Relaxed surfaces of KC2O3N10H3 (P21/c)

Miller indices refer to the conventional cell with roughly a = 6.3 Å, b = 18.2 Å, c = 7.8 Å, beta = 95.5°. A slab's termination, or an adsorbate's site, needn't be the most stable one. Unless it was free, the lattice is the bulk crystal's, which may come from another functional.

A (012) slab (40 C, 60 H, 20 K, 200 N and 60 O atoms), relaxed in r2SCAN with the first 136 atoms held:
380
Lattice="6.3113 0 0 -0.6414 37.3076 0 0 0 38.5448" pbc="T T F"
N 0.381 7.316 15.88
H 0.929 23.595 15.873
O 2.138 36.627 15.885
K 4.65 1.365 16.028
N 2.529 15.322 16.238
N 2.208 34.048 16.223
N 1.675 17.325 16.282
H 5.434 26.669 16.286
H 0.759 3.858 16.38
N 5.206 8.727 16.37
N 0.061 23.369 16.44
N 2.323 32.719 16.41
N 1.076 36.696 16.521
O 1.161 0.474 16.747
N 5.881 6.619 16.661
O -0.034 3.485 16.799
N -0.312 22.161 16.782
C 1.078 34.435 16.835
C 4.966 7.535 16.944
N 5.56 24.326 16.864
O 3.547 28.479 16.859
O 2.458 12.832 16.992
C 1.399 15.221 16.956
N 0.86 16.486 16.977
N 0.45 35.608 17.008
H 5.755 4.245 17.097
K 0.058 29.587 17.148
N 1.354 32.239 17.087
N 0.539 33.29 17.375
N 4.886 22.285 17.467
C 4.646 23.608 17.5
N 3.616 26.39 17.516
N 2.99 27.583 17.512
N 1.397 13.03 17.6
N 0.771 14.223 17.596
C -0.259 17.005 17.612
N 5.812 18.328 17.645
N 3.848 7.323 17.738
N 3.033 8.374 18.026
K 4.329 11.026 17.964
H 4.943 36.368 18.015
N 3.937 5.005 18.104
N 3.527 24.127 18.136
O 1.928 27.781 18.12
N 5.138 16.287 18.248
C 2.988 25.392 18.156
C 5.732 33.078 18.168
C 3.309 6.178 18.277
O 0.84 12.134 18.253
N 4.699 18.452 18.33
O 4.421 37.128 18.313
O 3.867 2.831 18.365
N 4.818 33.994 18.452
N 3.31 3.917 18.591
N 2.064 7.894 18.702
N 4.326 17.244 18.672
N 5.492 31.886 18.742
H 3.628 36.755 18.732
H 5.264 13.944 18.827
N 2.712 23.288 18.831
N 2.179 6.565 18.889
N 1.858 25.291 18.874
K 0.378 1.94 19.084
O 2.249 3.986 19.227
H 3.458 17.018 19.239
N 4.006 33.297 19.232
H 0.438 8.899 19.311
N 1.743 24.004 19.25
H 0.608 26.357 19.295
O 4.741 13.374 19.411
N 4.378 32.055 19.417
O 5.957 9.411 19.539
N 5.678 28.038 19.533
H 3.949 13.886 19.639
H 0.929 5.767 19.711
O 2.138 18.799 19.723
N -0.26 26.796 19.718
H 3.138 33.736 19.656
N 2.002 36.09 19.7
K 4.009 20.845 19.866
H 5.434 8.841 20.124
N 2.208 16.22 20.061
N 1.887 34.802 20.077
N 1.033 36.805 20.12
N 2.323 14.891 20.248
H 0.117 23.338 20.219
N 4.565 28.207 20.208
N 0.061 5.541 20.278
N 1.076 18.869 20.359
N 5.239 26.099 20.499
N 5.999 4.333 20.621
O 0.519 19.954 20.585
O 5.636 22.965 20.637
N 5.56 6.498 20.703
O 3.547 10.651 20.698
C 1.078 16.607 20.674
N 0.45 17.78 20.846
C 4.325 27.015 20.782
O 1.817 32.312 20.83
C 0.758 34.701 20.794
N 0.219 35.966 20.815
N 1.354 14.412 20.925
H 5.114 23.725 20.935
K 0.058 11.759 20.986
N 0.539 15.463 21.213
N 4.886 4.457 21.305
C 4.646 5.78 21.338
N 3.616 8.563 21.355
N 2.99 9.755 21.35
N 0.756 32.51 21.439
N 0.129 33.703 21.434
N 5.812 0.501 21.483
C 5.411 36.486 21.451
N 3.206 26.803 21.576
K 3.688 30.506 21.802
H 4.943 18.54 21.853
N 3.295 24.485 21.943
N 2.391 27.854 21.864
N 3.527 6.3 21.974
C 2.988 7.565 21.995
O 1.928 9.954 21.958
C 5.732 15.251 22.006
C 2.667 25.659 22.115
O 0.199 31.614 22.091
N 4.497 35.767 22.086
N 4.699 0.625 22.168
O 4.421 19.301 22.151
O 3.226 22.312 22.203
N 4.818 16.167 22.29
N 2.669 23.397 22.429
N 1.423 27.374 22.541
N 3.685 36.724 22.511
N 5.492 14.059 22.58
H 3.628 18.928 22.57
N 2.712 5.461 22.669
H 4.622 33.425 22.665
H 1.632 5.042 7.416
O 1.809 35.707 7.484
O 6.05 1.725 7.798
N 0.904 5.493 7.949
N 0.714 6.797 7.93
H 0.545 1.255 8.049
N 3.467 14.723 8.316
K 4.177 36.564 8.302
H 5.94 2.426 8.455
N 2.872 33.466 8.525
N 1.104 35.721 8.504
N 0.032 4.805 8.673
N 5.978 7.015 8.678
N 3.287 13.429 8.663
N 2.513 15.48 8.708
N 3.25 32.182 8.727
O 0.525 36.794 8.863
C 5.586 5.796 9.115
C 1.666 33.586 9.068
O 3.027 10.897 9.308
C 2.132 13.376 9.323
N 0.868 34.67 9.27
N 1.628 14.66 9.355
N 2.366 31.505 9.356
N 1.33 32.365 9.599
N 4.465 5.628 9.913
N 1.988 11.174 9.92
N 1.444 12.385 9.948
C 0.513 15.215 9.958
N 0.292 16.547 9.979
N 4.486 3.307 10.247
N 3.705 6.709 10.249
K 5.073 9.472 10.224
C 3.881 4.491 10.426
C 0.253 31.942 10.372
O 4.392 1.137 10.51
H 5.35 34.843 10.476
N 3.79 2.218 10.611
O 1.37 10.285 10.571
N 5.884 14.521 10.589
N 5.477 16.69 10.636
O 4.806 35.61 10.719
N 0.117 30.675 10.809
N 5.593 32.745 10.788
N 2.726 6.251 10.924
O 2.612 2.278 11.001
N 5.077 15.49 10.983
N 2.778 4.909 11.064
H 5.932 12.259 11.137
H 4.045 35.23 11.196
H 1.139 24.744 11.374
K 0.81 0.246 11.465
H 4.199 15.298 11.517
N 5.323 30.678 11.52
N 4.854 31.903 11.492
H 1.064 7.285 11.58
O 0.251 7.743 11.836
O 5.408 11.732 11.766
N 0.078 26.421 11.833
H 1.495 4.123 11.906
H 4.605 12.248 11.933
N 0.363 25.138 11.885
H 3.962 32.204 11.944
N 2.635 34.511 12.104
O 2.871 17.164 12.217
K 4.864 18.934 12.177
H 6.075 7.131 12.407
N 2.875 14.566 12.423
N 0.646 3.895 12.494
H 0.533 21.795 12.546
N 2.566 33.222 12.476
N 1.648 35.202 12.521
N 2.983 13.237 12.6
N 5.84 24.398 12.609
N 5.316 26.574 12.555
N 1.764 17.213 12.764
N 0.303 2.687 12.866
N 6.138 4.844 12.923
O -0.17 21.277 12.942
O 4.162 8.99 13.014
C 1.745 14.949 13.029
O 1.181 18.305 12.952
C 5.003 25.34 13.016
K 0.72 10.121 13.243
N 1.117 16.129 13.202
C 1.437 33.088 13.188
N 0.863 34.34 13.217
N 2.01 12.754 13.269
H 5.504 21.938 13.267
O 2.589 30.748 13.281
N 5.516 2.801 13.575
C 5.252 4.121 13.593
N 1.197 13.805 13.559
N 4.232 6.895 13.652
N 3.611 8.098 13.665
N 3.883 25.131 13.805
N 1.482 30.894 13.81
N 0.823 32.068 13.804
C -0.265 34.839 13.843
N -0.523 36.16 13.867
K 4.522 28.979 13.993
N 3.092 26.203 14.117
N 4.142 4.631 14.248
H 5.619 16.835 14.232
N 3.912 22.803 14.15
C 3.607 5.899 14.289
O 2.56 8.29 14.293
C 0.075 13.588 14.343
C 3.322 23.994 14.345
O 3.815 20.633 14.442
O 0.904 29.96 14.395
N 5.138 34.114 14.476
N 4.668 36.272 14.541
N 5.469 14.501 14.625
O 5.115 17.602 14.551
N 3.275 21.724 14.665
N 2.124 25.736 14.799
N 3.335 3.785 14.949
N -0.165 12.394 14.917
H 4.292 17.239 14.918
N 4.31 35.063 14.889
N 2.486 5.792 15.023
N 2.208 24.4 14.973
H 5.312 31.802 15.008
K 0.403 19.718 15.278
O 2.223 21.82 15.309
N 2.375 4.501 15.389
N 4.655 13.801 15.399
H 3.433 34.824 15.444
H 1.246 6.876 15.453
H 0.447 26.733 15.485
N 5.03 12.559 15.585
O 4.803 31.225 15.598
N 0.008 8.558 15.694
O -0.371 27.218 15.667
H 3.787 14.233 15.814
H 3.986 31.708 15.795
N 2.644 16.608 15.863
N 1.854 7.46 22.705
N 1.537 26.045 22.726
K -0.369 21.567 22.995
O 1.599 23.462 23.044
N 1.739 6.174 23.082
H 0.601 8.509 23.107
N 4.008 15.469 23.074
H -0.206 28.321 23.123
H 2.822 36.503 23.069
N 4.382 14.226 23.261
O 5.3 28.836 23.291
O 4.16 32.875 23.314
N 5.668 10.187 23.352
N 6.037 8.942 23.523
H 3.15 15.902 23.503
H 3.313 33.312 23.482
O 2.148 0.945 23.642
K 3.964 3.041 23.644
N 1.953 18.29 23.6
H 0.235 25.283 23.627
H 4.778 28.308 23.92
N 1.535 35.672 23.937
H 0.094 5.503 24.023
N 4.549 10.348 24.019
N 1.879 17.001 23.993
N 0.979 18.988 24.029
N 1.636 34.334 24.092
N 5.67 25.098 24.169
N 1.105 1.024 24.303
N 5.217 8.236 24.287
O 5.592 5.139 24.411
N 5.258 23.903 24.521
O 3.053 30.318 24.502
O 0.572 2.114 24.562
C 4.302 9.148 24.576
N 4.877 26.079 24.566
C 0.421 36.056 24.574
H 5.08 5.908 24.708
O 1.885 14.515 24.733
C 0.769 16.882 24.735
N 0.197 18.134 24.757
K 5.676 31.031 24.827
N 0.674 33.848 24.769
N -0.172 37.244 24.795
N -0.128 34.905 25.097
N 5.026 19.94 25.249
N 4.139 24.063 25.187
C 3.933 25.396 25.204
N 2.996 28.229 25.168
N 2.454 29.438 25.187
N 3.177 8.93 25.356
N 0.839 14.682 25.372
N 0.191 15.869 25.405
C 5.378 18.641 25.384
H 5.182 0.789 25.642
N 2.362 9.982 25.633
K 3.675 12.591 25.64
N 3.258 6.612 25.735
N 2.83 25.967 25.82
C 2.328 27.25 25.838
O 1.433 29.731 25.824
C 2.626 7.789 25.89
C 5.066 34.664 25.883
O 4.528 1.427 25.981
O 3.198 4.439 26.008
O 0.32 13.771 26.03
N 3.956 20.093 25.974
N 2.612 5.528 26.184
N 4.571 17.953 26.175
N 4.129 35.552 26.175
H 3.807 0.88 26.3
N 1.384 9.502 26.297
N 4.86 33.452 26.448
N 1.49 8.175 26.485
N 3.71 18.913 26.502
N 1.972 25.167 26.521
N 1.197 27.217 26.538
H 4.922 15.486 26.602
O 1.505 5.582 26.732
K 5.83 3.765 26.75
H 6.12 10.444 26.87
N 1.03 25.933 26.926
N 3.345 34.801 26.944
O 5.314 10.939 27.1
H 2.944 18.766 27.142
N 3.751 33.562 27.121
O 4.344 14.956 27.179
H 0.16 7.43 27.38
H 3.608 15.53 27.396
H 2.507 35.155 27.38
H 4.816 10.354 27.696
N 5.593 7.247 27.919
N 5.196 6.055 28.294
N 4.788 8.224 28.3
O 3.066 12.491 28.359
K 5.672 13.045 28.673
N 4.076 6.212 28.958
C 3.854 7.542 28.953
N 2.954 10.384 28.954
N 2.461 11.607 29.035
N 2.737 8.11 29.546
C 2.25 9.399 29.575
O 1.478 11.919 29.726
N 1.829 7.301 30.169
N 1.081 9.362 30.206
N 0.875 8.067 30.543

A (102) slab (32 C, 48 H, 16 K, 160 N and 48 O atoms), relaxed in r2SCAN:
304
Lattice="15.414 0 0 0 18.2359 0 0 0 28.9581" pbc="T T F"
N 15.23 2.619 7.606
N 14.109 3.228 7.618
N 3.116 4.053 7.638
N 10.823 5.065 7.638
N 6.402 5.89 7.618
N 7.523 6.499 7.606
C 2.104 3.22 7.846
N 4.145 3.245 7.825
N 0.765 3.584 7.762
H 5.145 3.604 7.787
N 6.541 4.557 7.771
N 14.248 4.561 7.771
N 8.472 5.534 7.762
H 12.852 5.513 7.787
C 9.811 5.898 7.846
N 11.852 5.873 7.825
O 6.712 1.959 7.861
C 7.853 4.311 7.875
C 0.146 4.807 7.875
O 14.419 7.159 7.861
H 12.305 2.446 7.956
H 4.598 6.672 7.956
N 2.491 1.968 8.143
N 3.803 2.011 8.122
H 10.78 2.673 8.059
N 8.584 3.21 8.13
N 0.877 5.908 8.13
H 3.073 6.445 8.059
N 11.51 7.107 8.122
N 10.198 7.15 8.143
N 7.903 2.062 8.207
N 0.196 7.056 8.207
O 11.491 2.082 8.34
O 3.785 7.036 8.34
O 8.528 1.078 8.64
O 0.821 8.04 8.64
K 5.536 0.119 9.491
K 13.243 8.999 9.491
K 10.69 0.228 10.034
K 2.983 8.89 10.034
N 3.359 3.127 11.147
N 13.272 4.088 11.131
N 5.565 5.03 11.131
N 11.066 5.991 11.147
O 1.786 11.09 11.093
N 4.702 11.092 11.11
N 6.014 11.061 11.146
O 9.493 16.264 11.093
N 12.409 16.262 11.11
N 13.721 16.293 11.146
N 2.703 1.958 11.244
H 5.546 2.694 11.213
N 9.943 2.693 11.227
N 14.279 3.231 11.225
N 8.829 3.312 11.238
C 12.238 3.264 11.207
H 15.292 3.561 11.223
N 10.906 3.65 11.174
C 2.599 4.232 11.165
N 1.279 4.471 11.2
N 8.986 4.647 11.2
C 10.306 4.886 11.165
N 3.199 5.468 11.174
H 7.585 5.556 11.223
N 1.122 5.806 11.238
C 4.531 5.854 11.207
N 6.572 5.887 11.225
N 2.236 6.424 11.227
H 13.253 6.424 11.213
N 10.41 7.16 11.244
O 15.266 10.115 11.162
O 12.47 11.027 11.171
N 0.547 11.141 11.182
N 8.254 16.212 11.182
O 4.763 16.327 11.171
O 7.559 17.239 11.162
O 3.418 0.942 11.289
O 1.469 1.887 11.291
O 6.21 1.997 11.334
N 12.592 1.974 11.344
H 7.072 2.444 11.282
H 14.779 6.674 11.282
N 4.885 7.144 11.344
O 13.917 7.121 11.334
O 9.176 7.231 11.291
O 11.125 8.176 11.289
H 11.609 11.467 11.26
H 13.131 11.73 11.262
N 4.347 12.348 11.251
C 6.385 12.343 11.312
N 15.295 12.301 11.3
H 3.347 12.696 11.268
C 0.631 13.416 11.336
C 8.338 13.938 11.336
H 11.054 14.658 11.268
N 12.054 15.006 11.251
C 14.092 15.01 11.312
N 7.588 15.053 11.3
H 5.424 15.624 11.262
H 3.902 15.886 11.26
N 13.904 1.983 11.352
N 6.197 7.135 11.352
N 8.675 11.74 11.422
N 9.797 12.345 11.411
N 7.722 12.711 11.376
N 5.364 13.184 11.385
N 1.948 13.67 11.359
N 9.655 13.684 11.359
N 13.071 14.17 11.385
N 0.015 14.643 11.376
N 2.09 15.009 11.411
N 0.968 15.614 11.422
K 7.798 9.168 12.618
K 0.091 18.186 12.618
K 5.355 0.058 13.129
K 13.062 9.06 13.129
N 4.464 2.638 14.323
N 3.343 3.247 14.331
N 5.418 3.609 14.346
N 13.125 5.509 14.346
N 11.05 5.871 14.331
N 12.171 6.479 14.323
H 1.531 2.4 14.408
H 0.001 2.629 14.419
C 6.754 3.24 14.411
N 13.263 3.168 14.408
N 7.777 4.081 14.37
C 12.512 4.279 14.372
N 11.194 4.532 14.359
N 3.487 4.586 14.359
C 4.805 4.839 14.372
N 0.07 5.037 14.37
C 14.461 5.878 14.411
N 5.556 5.95 14.408
H 7.708 6.489 14.419
H 9.238 6.718 14.408
O 9.822 10.102 14.372
N 0.585 11.071 14.42
O 7.026 11.064 14.435
N 14.687 11.099 14.38
N 6.98 16.255 14.38
N 8.292 16.283 14.42
O 14.733 16.29 14.435
O 2.115 17.251 14.372
O 0.681 1.946 14.523
O 11.358 1.939 14.46
N 7.122 1.953 14.538
N 12.596 2.001 14.488
N 8.792 3.237 14.481
H 9.796 3.58 14.468
H 2.089 5.538 14.468
N 1.085 5.881 14.481
N 4.889 7.117 14.488
O 3.651 7.179 14.46
O 8.388 7.172 14.523
N 14.829 7.165 14.538
N 10.525 11.119 14.47
O 11.763 11.057 14.498
H 7.705 11.747 14.539
C 0.953 12.358 14.547
N 14.329 12.355 14.477
H 13.325 12.698 14.49
H 5.618 14.656 14.49
N 6.622 14.999 14.477
C 8.66 14.996 14.547
H -0.001 15.607 14.539
N 2.818 16.235 14.47
O 4.056 16.297 14.498
O 13.299 0.984 14.586
N 8.434 1.981 14.578
N 0.727 7.137 14.578
O 5.592 8.134 14.586
H 6.176 11.518 14.551
N 3.243 11.756 14.635
N 9.858 12.286 14.55
N 4.364 12.365 14.627
N 2.289 12.726 14.612
N 15.344 13.199 14.588
C 10.609 13.397 14.587
N 4.22 13.704 14.599
N 11.927 13.65 14.599
C 2.902 13.957 14.587
N 7.637 14.155 14.588
N 9.996 14.627 14.612
N 12.071 14.989 14.627
N 2.151 15.068 14.55
N 10.95 15.597 14.635
H 13.883 15.836 14.551
K 2.352 9.176 15.829
K 10.059 18.178 15.829
K 15.323 0.05 16.34
K 7.616 9.068 16.34
N 14.446 2.622 17.536
N 13.324 3.227 17.547
N 5.617 5.891 17.547
N 6.739 6.496 17.536
C 1.322 3.225 17.646
N 15.399 3.593 17.582
N 2.343 4.066 17.573
C 7.076 4.298 17.623
N 5.759 4.552 17.599
N 13.466 4.566 17.599
C 14.783 4.82 17.623
N 10.05 5.052 17.573
N 7.692 5.525 17.582
C 9.029 5.893 17.646
O 1.497 11.115 17.624
N 9.217 11.101 17.606
N 10.529 11.092 17.614
O 9.204 16.239 17.624
N 1.51 16.253 17.606
N 2.822 16.262 17.614
H 11.512 2.35 17.698
H 9.99 2.612 17.696
N 3.36 3.23 17.707
N 7.826 3.183 17.659
H 4.36 3.578 17.69
H 12.067 5.54 17.69
N 0.119 5.935 17.659
N 11.067 5.888 17.707
H 2.283 6.506 17.696
H 3.805 6.768 17.698
O 4.289 10.06 17.669
O 6.238 11.005 17.667
N 5.004 11.076 17.714
H 0.635 11.562 17.676
H 2.161 11.812 17.745
N 13.178 11.811 17.731
N 8.842 12.349 17.733
N 14.292 12.43 17.72
H 7.829 12.679 17.735
H 0.122 14.674 17.735
N 6.585 14.924 17.72
N 1.135 15.005 17.733
N 5.471 15.542 17.731
H 9.868 15.542 17.745
H 8.342 15.792 17.676
N 12.711 16.278 17.714
O 13.945 16.349 17.667
O 11.996 17.294 17.669
O 7.855 0.997 17.796
N 1.693 1.943 17.812
O 10.651 1.909 17.787
N 3.005 1.974 17.848
N 7.16 2.023 17.776
N 10.712 7.144 17.848
N 14.867 7.095 17.776
O 2.944 7.209 17.787
N 9.4 7.175 17.812
O 0.148 8.121 17.796
N 4.348 12.245 17.811
C 10.883 12.382 17.752
N 12.215 12.768 17.784
N 9.849 13.206 17.827
C 5.108 13.35 17.793
N 6.428 13.589 17.758
N 14.135 13.765 17.758
C 12.815 14.004 17.793
N 2.142 14.148 17.827
N 4.508 14.585 17.784
C 3.176 14.972 17.752
N 12.055 15.109 17.811
O 5.921 1.972 17.865
O 13.628 7.146 17.865
K 12.431 9.346 18.924
K 4.724 18.008 18.924
K 2.171 9.237 19.467
K 9.878 18.117 19.467
O 14.593 10.196 20.318
O 6.886 17.158 20.318
O 11.629 11.2 20.618
O 3.922 16.154 20.618
N 3.904 11.129 20.836
N 5.216 11.086 20.815
N 15.218 11.18 20.751
N 14.537 12.328 20.828
N 6.83 15.026 20.828
N 7.511 16.174 20.751
N 11.611 16.225 20.836
N 12.923 16.268 20.815
H 12.341 11.791 20.899
H 4.634 15.563 20.899
H 10.816 11.564 21.003
H 3.109 15.79 21.003
O 0.995 11.077 21.097
C 5.603 12.338 21.113
N 3.562 12.363 21.133
C 15.268 13.429 21.083
C 7.561 13.925 21.083
N 11.269 14.991 21.133
C 13.31 15.016 21.113
O 8.702 16.277 21.097
H 2.562 12.722 21.171
N 6.942 12.702 21.196
N 1.166 13.675 21.187
N 8.873 13.679 21.187
H 10.269 14.631 21.171
N 14.649 14.652 21.196
N 9.012 12.346 21.34
N 4.591 13.171 21.32
N 12.298 14.183 21.32
N 1.305 15.008 21.34
N 7.891 11.737 21.352
N 0.184 15.617 21.352

A (001) slab (16 C, 24 H, 8 K, 80 N and 24 O atoms), relaxed in r2SCAN with the first 80 atoms held:
152
Lattice="6.3113 0 0 0 18.2359 0 0 0 32.207" pbc="T T F"
O 3.1 11.048 12.016
N 3.674 6.472 12.088
O 2.891 1.93 12.339
N 2.316 15.59 12.267
C 2.041 13.391 12.483
N 2.82 4.522 12.552
N 2.706 5.86 12.649
K 4.971 9.078 12.586
N 2.039 11.113 12.652
N 1.502 14.623 12.77
N 1.412 12.28 12.899
O 1.482 10.1 13.101
H 1.57 3.569 13.187
H 1.08 6.715 13.455
C 0.383 14.997 13.501
N 0.702 3.229 13.694
N 0.329 1.976 13.774
O 0.287 7.167 13.786
N 0.143 16.283 13.811
H 5.905 11.749 14.043
N 5.78 14.161 13.971
H 6.076 6.487 14.237
N 6.201 4.075 14.31
N 5.527 1.952 14.47
O 5.383 11.069 14.495
N 5.341 16.26 14.507
N 4.968 15.007 14.587
C 5.287 3.239 14.78
H 4.59 11.521 14.826
H 4.1 14.667 15.094
O 4.188 8.136 15.179
N 4.258 5.956 15.382
N 4.168 3.613 15.511
N 3.631 7.122 15.629
N 2.964 12.376 15.632
K 0.699 9.158 15.695
N 2.85 13.714 15.729
C 3.629 4.845 15.798
O 2.779 16.306 15.942
N 3.354 2.646 16.014
N 1.996 11.764 16.193
O 2.57 7.188 16.265
C 1.72 13.963 16.409
K 4.65 0.04 16.512
N 2.5 4.596 16.478
N 2.385 3.258 16.575
N 1.718 16.24 16.578
N 1.181 12.731 16.696
N 1.092 15.074 16.825
O 1.161 17.254 17.028
H 1.249 5.549 17.113
H 0.759 2.403 17.381
C 0.062 12.357 17.427
N 0.381 5.889 17.62
O 6.278 1.951 17.712
N 0.008 7.142 17.7
N 6.133 11.07 17.737
N 5.459 13.193 17.897
H 5.584 15.605 17.97
H 5.755 2.631 18.164
N 5.881 5.043 18.236
N 5.206 7.165 18.396
N 5.02 11.094 18.433
O 5.062 16.285 18.421
N 4.647 12.347 18.513
C 4.966 5.879 18.706
H 4.269 15.833 18.752
H 3.779 12.687 19.02
O 3.867 0.982 19.106
N 3.937 3.162 19.308
N 3.848 5.505 19.437
N 3.31 1.995 19.555
N 2.644 14.978 19.558
K 0.378 18.196 19.621
C 3.309 4.273 19.724
N 2.529 13.64 19.655
N 3.033 6.472 19.94
O 2.458 11.048 19.868
N 1.675 15.59 20.119
O 2.249 1.93 20.191
N 3.699 12.621 7.777
N 3.52 13.958 7.874
O 3.24 16.566 7.97
N 2.755 11.956 8.33
C 2.38 14.132 8.536
N 2.231 16.407 8.677
K 5.349 17.902 8.733
N 1.884 12.881 8.829
N 1.705 15.234 8.971
H 1.757 5.656 9.136
O 1.634 17.418 9.16
H 1.129 2.393 9.422
C 0.781 12.447 9.552
N 0.968 5.929 9.703
O 0.384 1.896 9.765
N 0.579 11.147 9.848
N 0.66 7.193 9.9
N 6.15 13.246 10.037
H 6.145 2.544 10.238
H 6.194 15.484 10.228
N 0.145 5.047 10.262
N 5.775 11.126 10.539
N 5.892 7.182 10.628
N 5.362 12.368 10.635
O 5.699 16.176 10.701
C 5.601 5.878 10.837
H 4.882 15.743 11.006
H 4.485 12.661 11.122
O 4.457 0.979 11.186
N 4.544 3.161 11.396
N 4.482 5.501 11.566
N 3.923 1.987 11.664
N 3.287 14.973 11.714
N 3.175 13.638 11.811
K 1.031 18.12 11.776
C 3.939 4.269 11.851
N 2.174 4.52 20.396
K 4.318 9.002 20.431
C 1.41 13.387 20.356
N 2.062 5.855 20.493
N 1.426 11.105 20.543
N 0.867 14.619 20.641
N 0.805 12.279 20.811
O 0.892 10.097 21.021
H 0.864 3.543 21.084
H 0.467 6.625 21.201
C 6.06 14.996 21.37
O 5.961 7.058 21.506
N 6.299 3.25 21.572
N 5.769 16.3 21.579
N 5.885 2.008 21.668
N 5.204 14.165 21.945
H 5.467 6.366 21.979
H 5.515 11.662 21.969
N 5.51 4.128 22.17
N 4.689 16.311 22.307
N 4.77 2.029 22.359
O 4.965 11.014 22.442
N 4.381 15.047 22.504
C 4.568 3.329 22.655
H 4.22 11.511 22.785
O 3.715 8.301 23.047
H 3.592 14.774 23.071
N 3.644 6.116 23.236
N 3.465 3.763 23.378
N 3.118 7.289 23.53
K 0 8.784 23.474
C 2.969 5.014 23.671
N 2.594 2.838 23.877
O 2.109 7.448 24.237
N 1.829 4.84 24.333
N 1.65 3.503 24.43
